Relaxed structures from a DFT study of these cases:
- the reaction N-H* + MoO2Cl2 → N-MoO2Cl* + HCl at a full inhibitor layer of acetic acid (bound by AcOH + NH2* → C2H3O2* + NH3; 4.3 per nm²), less one molecule per cell, on amorphous Si3N4 with 4.3 NH2 and 4.3 NH per nm²
- MoO2Cl2 adsorbed on a full inhibitor layer of acetic acid (bound by AcOH + NH2* → C2H3O2* + NH3; 4.3 per nm²), less one molecule per cell, on amorphous Si3N4 with 4.3 NH2 and 4.3 NH per nm²
- the reaction [C2H3O2]* + MoO2Cl2 → Cl* + [C2H3O2]MoO2Cl at a full inhibitor layer of acetic acid (bound by AcOH + NH2* → C2H3O2* + NH3; 4.3 per nm²), less one molecule per cell, on amorphous Si3N4 with 4.3 NH2 and 4.3 NH per nm²
- the reaction [C2H3O2]* + MoO2Cl2 → Cl* + [C2H3O2]MoO2Cl at a full inhibitor layer of acetic acid (bound by AcOH + NH2* → C2H3O2* + NH3; 4.3 per nm²) on amorphous Si3N4 with 4.3 NH2 and 4.3 NH per nm²
- the reaction N-H* + MoO2Cl2 → N-MoO2Cl* + HCl at a full inhibitor layer of acetic acid (bound by AcOH + NH2* → C2H3O2* + NH3; 4.3 per nm²) on amorphous Si3N4 with 4.3 NH2 and 4.3 NH per nm²
- MoO2Cl2 adsorbed on a full inhibitor layer of acetic acid (bound by AcOH + NH2* → C2H3O2* + NH3; 4.3 per nm²) on amorphous Si3N4 with 4.3 NH2 and 4.3 NH per nm²

They can include metastable forms and reference structures, such as a clean host or a free molecule. Learned potentials proposed many of the starting structures, and made any amorphous part.

A slab (C8Cl2H32MoN42O10Si31), relaxed in r2SCAN+rVV10 with the first 39 atoms held:
126
Lattice="10.7284 0 0 0.5929 10.8538 0 0 0 25" pbc="T T F"
H 2.188 4.547 6
H 5.754 2.33 6.18
H 10.494 4.261 6.169
H 3.997 7.335 6.398
H 6.981 8.052 6.418
H 3.483 2.948 6.589
H 6.258 10.457 6.727
H 5.228 4.859 6.786
Si 1.007 4.577 6.898
H 1.956 8.568 7.009
H 10.335 1.802 7.179
N 3.734 6.919 7.282
Si 5.192 1.868 7.478
N 3.711 2.662 7.536
N 8.811 6.255 7.483
H 2.967 10.382 7.474
N 5.474 0.144 7.553
H 8.732 0.884 7.606
H 11.187 8.916 7.608
N 0.959 6.191 7.706
Si 7.428 7.49 7.714
N 8.138 0.096 7.828
Si 4.791 5.75 7.882
Si 2.231 7.385 7.867
N 10.335 8.554 8.019
N 1.193 3.546 8.275
Si 10.277 6.88 8.401
N 3.258 10.443 8.433
Si 10.619 2.415 8.501
N 6.178 6.616 8.522
Si 6.697 0.455 8.707
N 6.376 2.136 8.839
Si 2.889 3.427 8.774
Si 9.291 9.658 8.783
Si 8.696 4.95 8.914
N 7.897 8.588 8.904
N 9.094 3.269 8.985
N 3.942 4.813 9.137
N 2.371 7.853 9.543
Si 2.267 0.798 9.616
N 0.547 1.149 9.568
Si 3.481 9.263 9.638
Si 7.491 3.032 9.842
N 9.799 5.96 9.782
N 7.272 4.741 9.889
N 3.084 2.27 9.998
N 4.978 8.642 10.029
Si 6.637 8.918 10.04
Si 6.421 6.201 10.216
N 7.112 10.531 10.34
N 9.656 10.53 10.307
Si 3.939 5.085 10.83
N 3.419 10.564 10.808
Si 10.532 0.272 10.898
Si 1.979 7.061 11.099
N 7.033 7.588 11.091
N 5.006 6.29 11.238
N 2.311 5.33 11.284
Si 10.033 5.734 11.442
N 7.754 2.458 11.47
Si 8.438 10.317 11.501
Si 3.683 2.447 11.611
N 4.668 3.794 11.638
Si 4.701 7.943 11.643
N 0.978 9.677 11.595
N 0.393 7.038 11.724
N 10.523 4.087 11.776
N 3.025 7.997 12.144
N 4.75 1.245 12.175
N 10.491 1.36 12.285
Si 9.401 2.768 12.315
Si 1.432 4.215 12.294
N 8.975 8.832 12.309
Si 4.377 10.695 12.261
Si 10.64 8.552 12.354
Si 6.452 1.682 12.509
N 8.724 6.011 12.493
Si 7.935 7.492 12.513
N 2.24 2.703 12.571
H 4.985 4.095 12.555
N 5.277 9.274 12.614
N 7.398 0.337 12.886
Si 2.134 9.355 12.863
Si 1.294 1.394 13.194
H 8.555 5.351 13.244
N 2.924 10.838 13.308
H 5.511 9.144 13.593
O 6.225 2.696 13.842
H 7.992 10.701 13.773
N 8.987 3.186 13.912
O 1.231 4.816 13.878
N 0.835 8.73 13.859
O 7.123 7.65 13.964
H 8.041 3.413 14.18
O 3.304 5.525 14.299
H 9.666 3.715 14.44
O 0.844 1.906 14.744
C 2.179 5.231 14.694
O 7.102 5.58 14.841
C 5.684 2.162 14.975
C 7.071 6.777 15.004
H 3.714 6.953 14.977
O 5.487 0.977 15.092
O 9.925 7.202 15.462
Cl 3.799 8.177 15.511
Mo 10.643 8.744 15.548
O 9.303 9.787 15.475
H 4.746 3.97 15.576
O 1.141 10.748 15.637
C 0.349 1.095 15.676
C 5.391 3.199 16.005
C 1.767 5.26 16.127
H 0.716 5.526 16.226
H 9.262 1.908 16.274
H 6.314 3.713 16.28
C 6.971 7.441 16.339
H 6.847 8.517 16.257
H 1.906 4.242 16.509
C 10.253 1.766 16.716
H 2.395 5.936 16.703
H 4.931 2.734 16.872
H 6.143 7.004 16.896
H 7.896 7.219 16.873
H 10.647 2.75 16.965
H 10.167 1.131 17.594
Cl 0.767 8.593 17.687

A slab (C8ClH31MoN42O10Si31), relaxed in r2SCAN+rVV10 with the first 39 atoms held:
124
Lattice="10.7284 0 0 0.5929 10.8538 0 0 0 25" pbc="T T F"
H 2.188 4.547 6
H 5.754 2.33 6.18
H 10.494 4.261 6.169
H 3.997 7.335 6.398
H 6.981 8.052 6.418
H 3.483 2.948 6.589
H 6.258 10.457 6.727
H 5.228 4.859 6.786
Si 1.007 4.577 6.898
H 1.956 8.568 7.009
H 10.335 1.802 7.179
N 3.734 6.919 7.282
Si 5.192 1.868 7.478
N 3.711 2.662 7.536
N 8.811 6.255 7.483
H 2.967 10.382 7.474
N 5.474 0.144 7.553
H 8.732 0.884 7.606
H 11.187 8.916 7.608
N 0.959 6.191 7.706
Si 7.428 7.49 7.714
N 8.138 0.096 7.828
Si 4.791 5.75 7.882
Si 2.231 7.385 7.867
N 10.335 8.554 8.019
N 1.193 3.546 8.275
Si 10.277 6.88 8.401
N 3.258 10.443 8.433
Si 10.619 2.415 8.501
N 6.178 6.616 8.522
Si 6.697 0.455 8.707
N 6.376 2.136 8.839
Si 2.889 3.427 8.774
Si 9.291 9.658 8.783
Si 8.696 4.95 8.914
N 7.897 8.588 8.904
N 9.094 3.269 8.985
N 3.942 4.813 9.137
N 2.371 7.853 9.543
Si 2.264 0.796 9.617
N 0.543 1.147 9.568
Si 3.481 9.261 9.636
Si 7.49 3.033 9.845
N 9.802 5.956 9.784
N 7.271 4.742 9.886
N 3.086 2.264 9.992
N 4.973 8.636 10.028
Si 6.632 8.918 10.035
Si 6.419 6.2 10.215
N 7.108 10.529 10.341
N 9.648 10.523 10.31
Si 3.941 5.084 10.83
N 3.413 10.559 10.812
Si 10.522 0.275 10.898
Si 1.979 7.06 11.098
N 7.036 7.589 11.083
N 5.007 6.291 11.241
N 2.312 5.335 11.272
Si 10.039 5.728 11.443
N 7.753 2.467 11.476
Si 8.43 10.31 11.505
Si 3.681 2.449 11.604
N 4.673 3.792 11.633
Si 4.698 7.942 11.647
N 0.963 9.677 11.593
N 0.392 7.04 11.723
N 10.534 4.093 11.803
N 4.745 1.247 12.174
N 3.02 8 12.153
N 10.485 1.36 12.286
Si 9.403 2.773 12.323
Si 1.45 4.229 12.313
N 8.968 8.829 12.332
Si 4.369 10.702 12.267
Si 10.635 8.547 12.36
Si 6.447 1.689 12.509
N 8.721 5.999 12.485
Si 7.937 7.478 12.5
N 2.237 2.701 12.557
H 4.924 4.1 12.57
N 5.25 9.277 12.62
Si 2.12 9.368 12.847
N 7.371 0.326 12.88
Si 1.291 1.404 13.188
H 8.598 5.388 13.286
N 2.913 10.84 13.313
H 5.715 9.206 13.514
H 8.067 10.756 13.794
O 6.231 2.683 13.856
N 8.99 3.163 13.929
O 1.321 4.895 13.866
O 7.03 7.602 13.897
N 0.834 8.737 13.871
H 8.049 3.431 14.177
O 3.522 5.203 14.186
H 9.673 3.697 14.449
C 2.386 5.203 14.616
O 0.862 1.948 14.731
O 7.19 5.573 14.87
C 6.786 6.708 14.886
C 5.701 2.136 14.988
O 5.455 0.958 15.076
O 9.749 7.341 15.437
O 9.302 9.956 15.446
H 4.954 7.536 15.531
Mo 10.57 8.824 15.522
O 1.137 10.805 15.648
C 0.391 1.158 15.691
H 4.863 3.96 15.669
C 2.031 5.494 16.04
C 5.937 7.313 15.955
C 5.486 3.152 16.058
H 0.988 5.784 16.146
H 6.44 3.612 16.321
H 6.374 8.255 16.289
H 9.387 2.068 16.39
H 2.688 6.262 16.444
H 2.202 4.577 16.613
C 10.391 1.868 16.776
H 5.827 6.62 16.785
H 5.033 2.678 16.924
H 10.855 2.826 17.003
Cl 0.8 8.581 17.606
H 10.319 1.236 17.657

A slab (C8H32N42O8Si31), relaxed in r2SCAN+rVV10 with the first 39 atoms held:
121
Lattice="10.7284 0 0 0.5929 10.8538 0 0 0 25" pbc="T T F"
H 2.188 4.547 6
H 5.754 2.33 6.18
H 10.494 4.261 6.169
H 3.997 7.335 6.398
H 6.981 8.052 6.418
H 3.483 2.948 6.589
H 6.258 10.457 6.727
H 5.228 4.859 6.786
Si 1.007 4.577 6.898
H 1.956 8.568 7.009
H 10.335 1.802 7.179
N 3.734 6.919 7.282
Si 5.192 1.868 7.478
N 3.711 2.662 7.536
N 8.811 6.255 7.483
H 2.967 10.382 7.474
N 5.474 0.144 7.553
H 8.732 0.884 7.606
H 11.187 8.916 7.608
N 0.959 6.191 7.706
Si 7.428 7.49 7.714
N 8.138 0.096 7.828
Si 4.791 5.75 7.882
Si 2.231 7.385 7.867
N 10.335 8.554 8.019
N 1.193 3.546 8.275
Si 10.277 6.88 8.401
N 3.258 10.443 8.433
Si 10.619 2.415 8.501
N 6.178 6.616 8.522
Si 6.697 0.455 8.707
N 6.376 2.136 8.839
Si 2.889 3.427 8.774
Si 9.291 9.658 8.783
Si 8.696 4.95 8.914
N 7.897 8.588 8.904
N 9.094 3.269 8.985
N 3.942 4.813 9.137
N 2.371 7.853 9.543
Si 2.258 0.796 9.616
N 0.537 1.137 9.564
Si 3.481 9.262 9.638
Si 7.493 3.033 9.832
N 9.799 5.96 9.781
N 7.271 4.742 9.885
N 3.08 2.265 9.996
N 4.979 8.643 10.026
Si 6.638 8.922 10.037
Si 6.422 6.201 10.213
N 7.11 10.533 10.348
N 9.649 10.505 10.317
Si 3.934 5.091 10.828
N 3.409 10.563 10.813
Si 10.523 0.261 10.904
Si 1.963 7.074 11.105
N 7.039 7.592 11.086
N 5.011 6.289 11.237
N 2.306 5.342 11.281
Si 10.03 5.75 11.442
N 7.763 2.457 11.451
Si 8.434 10.314 11.518
Si 3.661 2.452 11.615
N 4.655 3.794 11.636
Si 4.704 7.942 11.637
N 0.953 9.682 11.638
N 11.104 7.054 11.735
N 10.521 4.107 11.788
N 3.035 7.995 12.143
N 4.738 1.258 12.195
N 10.478 1.369 12.264
Si 9.415 2.778 12.287
Si 1.436 4.224 12.299
Si 4.361 10.708 12.268
Si 10.637 8.557 12.448
N 8.955 8.841 12.383
Si 6.446 1.716 12.483
N 8.715 6.003 12.497
Si 7.933 7.482 12.509
N 2.215 2.699 12.563
H 4.917 4.1 12.569
N 5.262 9.285 12.609
N 7.392 0.372 12.887
Si 2.132 9.353 12.862
Si 1.264 1.393 13.204
H 8.588 5.316 13.238
N 2.919 10.838 13.324
H 5.612 9.169 13.549
O 6.274 2.763 13.796
H 7.959 10.746 13.774
N 9.025 3.323 13.863
O 1.274 4.911 13.855
O 6.95 7.532 13.871
N 0.876 8.751 13.88
O 3.464 5.185 14.264
H 9.795 3.75 14.361
H 8.452 2.772 14.48
C 2.305 5.262 14.62
H 0.959 8.08 14.627
O 0.908 1.893 14.762
C 5.858 2.3 14.997
C 7.079 6.91 15.066
O 5.641 1.13 15.208
O 9.917 0.538 15.308
O 8.051 6.273 15.387
H 5.003 6.657 15.395
C 10.688 1.413 15.597
H 4.98 4.114 15.644
C 5.856 7.112 15.906
C 5.734 3.405 15.996
C 1.887 5.732 15.983
H 0.845 6.048 16.002
H 5.65 8.178 16.012
H 6.677 3.955 16.056
H 2.546 6.531 16.32
H 2.002 4.894 16.675
H 10.454 3.186 16.754
C 10.714 2.137 16.912
H 5.995 6.658 16.884
H 5.46 3.003 16.967
H 0.992 2.114 17.332
H 10.005 1.684 17.599

A slab (C8Cl2H32MoN42O10Si31), relaxed in r2SCAN+rVV10 with the first 39 atoms held:
126
Lattice="10.7284 0 0 0.5929 10.8538 0 0 0 25" pbc="T T F"
H 2.188 4.547 6
H 5.754 2.33 6.18
H 10.494 4.261 6.169
H 3.997 7.335 6.398
H 6.981 8.052 6.418
H 3.483 2.948 6.589
H 6.258 10.457 6.727
H 5.228 4.859 6.786
Si 1.007 4.577 6.898
H 1.956 8.568 7.009
H 10.335 1.802 7.179
N 3.734 6.919 7.282
Si 5.192 1.868 7.478
N 3.711 2.662 7.536
N 8.811 6.255 7.483
H 2.967 10.382 7.474
N 5.474 0.144 7.553
H 8.732 0.884 7.606
H 11.187 8.916 7.608
N 0.959 6.191 7.706
Si 7.428 7.49 7.714
N 8.138 0.096 7.828
Si 4.791 5.75 7.882
Si 2.231 7.385 7.867
N 10.335 8.554 8.019
N 1.193 3.546 8.275
Si 10.277 6.88 8.401
N 3.258 10.443 8.433
Si 10.619 2.415 8.501
N 6.178 6.616 8.522
Si 6.697 0.455 8.707
N 6.376 2.136 8.839
Si 2.889 3.427 8.774
Si 9.291 9.658 8.783
Si 8.696 4.95 8.914
N 7.897 8.588 8.904
N 9.094 3.269 8.985
N 3.942 4.813 9.137
N 2.371 7.853 9.543
Si 2.253 0.798 9.616
N 0.536 1.142 9.576
Si 3.466 9.263 9.65
Si 7.493 3.034 9.838
N 9.795 5.954 9.773
N 7.269 4.742 9.876
N 3.104 2.248 9.973
N 4.973 8.667 10.034
Si 6.636 8.928 10.035
Si 6.424 6.198 10.213
N 9.65 10.507 10.319
N 7.112 10.534 10.352
Si 3.942 5.077 10.825
Si 10.517 0.264 10.916
N 3.368 10.57 10.853
Si 1.965 7.048 11.082
N 7.01 7.603 11.101
N 2.305 5.325 11.239
N 5.01 6.282 11.223
Si 10.02 5.744 11.431
N 7.767 2.481 11.463
Si 8.431 10.303 11.526
Si 3.68 2.44 11.59
N 4.668 3.782 11.626
Si 4.719 7.929 11.631
N 11.102 7.043 11.686
N 0.942 9.694 11.672
N 10.515 4.114 11.8
N 3.041 7.972 12.114
N 4.748 1.244 12.181
N 10.475 1.387 12.275
Si 9.406 2.798 12.303
Si 1.443 4.232 12.278
Si 4.391 10.693 12.263
Si 10.635 8.522 12.433
N 8.967 8.828 12.358
Si 6.461 1.725 12.517
N 2.208 2.685 12.488
N 8.687 5.99 12.464
Si 7.929 7.489 12.513
H 4.908 4.077 12.571
N 5.25 9.265 12.631
N 7.346 0.331 12.887
Si 2.123 9.282 12.851
Si 1.244 1.437 13.197
H 8.576 5.319 13.22
N 2.887 10.803 13.408
H 5.49 9.113 13.604
H 7.698 0.116 13.813
O 6.208 2.753 13.804
O 1.337 4.967 13.805
N 0.904 8.599 13.844
N 9.034 3.253 13.911
O 6.993 7.518 13.913
O 3.55 5.183 14.112
H 9.81 3.707 14.377
H 8.67 2.534 14.531
C 2.417 5.332 14.514
H 1.025 7.826 14.479
O 9.87 0.153 14.883
C 6.351 2.484 15.126
C 7.594 7.365 15.119
O 4.044 0.899 15.201
Cl 1.162 2.194 15.163
O 8.79 7.212 15.222
O 4.064 9.114 15.398
O 7.02 1.564 15.532
H 4.615 3.571 15.671
Mo 3.427 10.659 15.684
H 6.114 4.467 15.809
C 10.943 10.431 15.838
C 2.079 5.918 15.852
C 5.656 3.489 15.978
H 1.016 6.129 15.954
H 2.676 6.818 16.012
H 5.689 6.95 15.997
O 1.521 10.25 15.992
C 6.629 7.436 16.255
H 6.396 8.487 16.444
H 2.366 5.195 16.619
H 10.035 8.751 16.726
C 10.126 9.821 16.933
H 9.132 10.264 16.933
H 5.739 3.207 17.023
H 7.075 7.006 17.148
H 10.613 9.942 17.9
Cl 3.045 0.176 17.952

A slab (C6ClH29N42O6Si31), relaxed in r2SCAN+rVV10 with the first 39 atoms held:
115
Lattice="10.7284 0 0 0.5929 10.8538 0 0 0 25" pbc="T T F"
H 2.188 4.547 6
H 5.754 2.33 6.18
H 10.494 4.261 6.169
H 3.997 7.335 6.398
H 6.981 8.052 6.418
H 3.483 2.948 6.589
H 6.258 10.457 6.727
H 5.228 4.859 6.786
Si 1.007 4.577 6.898
H 1.956 8.568 7.009
H 10.335 1.802 7.179
N 3.734 6.919 7.282
Si 5.192 1.868 7.478
N 3.711 2.662 7.536
N 8.811 6.255 7.483
H 2.967 10.382 7.474
N 5.474 0.144 7.553
H 8.732 0.884 7.606
H 11.187 8.916 7.608
N 0.959 6.191 7.706
Si 7.428 7.49 7.714
N 8.138 0.096 7.828
Si 4.791 5.75 7.882
Si 2.231 7.385 7.867
N 10.335 8.554 8.019
N 1.193 3.546 8.275
Si 10.277 6.88 8.401
N 3.258 10.443 8.433
Si 10.619 2.415 8.501
N 6.178 6.616 8.522
Si 6.697 0.455 8.707
N 6.376 2.136 8.839
Si 2.889 3.427 8.774
Si 9.291 9.658 8.783
Si 8.696 4.95 8.914
N 7.897 8.588 8.904
N 9.094 3.269 8.985
N 3.942 4.813 9.137
N 2.371 7.853 9.543
Si 2.258 0.796 9.615
N 0.537 1.144 9.572
Si 3.479 9.262 9.637
Si 7.493 3.033 9.834
N 9.802 5.959 9.782
N 7.27 4.74 9.884
N 3.078 2.267 9.996
N 4.977 8.644 10.029
Si 6.637 8.919 10.035
Si 6.421 6.199 10.213
N 7.108 10.53 10.343
N 9.649 10.518 10.317
Si 3.932 5.09 10.828
N 3.408 10.562 10.808
Si 10.524 0.268 10.913
Si 1.963 7.074 11.108
N 7.038 7.589 11.081
N 5.008 6.289 11.234
N 2.304 5.342 11.277
Si 10.032 5.751 11.445
N 7.759 2.461 11.46
Si 8.433 10.315 11.51
Si 3.665 2.451 11.612
N 4.655 3.796 11.642
Si 4.703 7.94 11.638
N 0.955 9.683 11.631
N 11.105 7.057 11.744
N 10.524 4.107 11.797
N 3.033 7.995 12.148
N 4.743 1.253 12.175
N 10.482 1.371 12.29
Si 9.412 2.786 12.302
Si 1.439 4.23 12.308
Si 4.37 10.702 12.254
Si 10.634 8.564 12.447
N 8.952 8.842 12.372
Si 6.444 1.71 12.483
N 8.709 5.999 12.489
Si 7.931 7.482 12.503
N 2.221 2.701 12.568
H 4.896 4.109 12.58
N 5.272 9.281 12.609
N 7.4 0.372 12.887
Si 2.132 9.357 12.859
Si 1.285 1.388 13.218
H 8.596 5.299 13.223
N 2.936 10.832 13.313
H 5.534 9.151 13.577
H 7.844 10.687 13.728
O 6.236 2.709 13.836
N 8.981 3.341 13.865
O 1.291 4.916 13.857
O 6.93 7.497 13.856
N 0.859 8.792 13.885
O 3.484 5.178 14.263
H 8.33 2.809 14.419
H 9.776 3.605 14.434
C 2.328 5.239 14.632
H 0.925 8.136 14.647
C 5.756 2.172 14.985
O 5.573 0.984 15.123
C 7.331 7.176 15.109
Cl 0.829 1.817 15.191
O 8.485 6.981 15.397
H 4.777 3.926 15.649
H 5.379 6.492 15.618
C 5.513 3.212 16.027
C 1.908 5.642 16.013
H 0.927 6.116 16.012
C 6.166 7.115 16.048
H 6.433 3.772 16.208
H 5.755 8.121 16.167
H 2.661 6.284 16.465
H 1.827 4.73 16.61
H 5.165 2.745 16.944
H 6.482 6.738 17.017

A molecule (C2ClH3MoO4), relaxed in r2SCAN+rVV10:
11
C2ClH3MoO4
C -1.634 -0.304 -0.275
C -0.703 0.501 -1.124
O 0.54 0.686 -0.538
O -0.923 0.975 -2.192
H -1.755 0.176 0.697
H -1.209 -1.294 -0.098
H -2.595 -0.393 -0.771
Mo 1.69 0.049 0.795
O 1.392 -1.59 1.027
O 1.348 0.822 2.247
Cl 3.851 0.372 0.233

A molecule (C2ClH3MoO4), relaxed in r2SCAN+rVV10:
11
C2ClH3MoO4
C -1.225 1.206 -1.181
C -0.383 0.34 -0.325
O -0.866 -0.357 0.623
O 0.877 0.246 -0.493
H -0.856 2.231 -1.118
H -2.265 1.156 -0.876
H -1.116 0.891 -2.219
Mo 1.045 -1.145 1.147
O 0.573 -2.751 1.031
O 0.956 -0.674 2.755
Cl 3.261 -1.144 0.655

A molecule (C2ClH3MoO4), relaxed in r2SCAN+rVV10:
11
C2ClH3MoO4
C -1.764 -0.233 1.088
C -0.5 -0.097 0.33
O 0.552 -0.742 0.639
O -0.395 0.684 -0.672
H -1.98 0.719 1.577
H -1.686 -1.021 1.831
H -2.581 -0.43 0.395
Mo 1.676 0.142 -0.943
O 2.151 -1.321 -1.615
O 2.908 0.699 0.052
Cl 1.619 1.6 -2.681
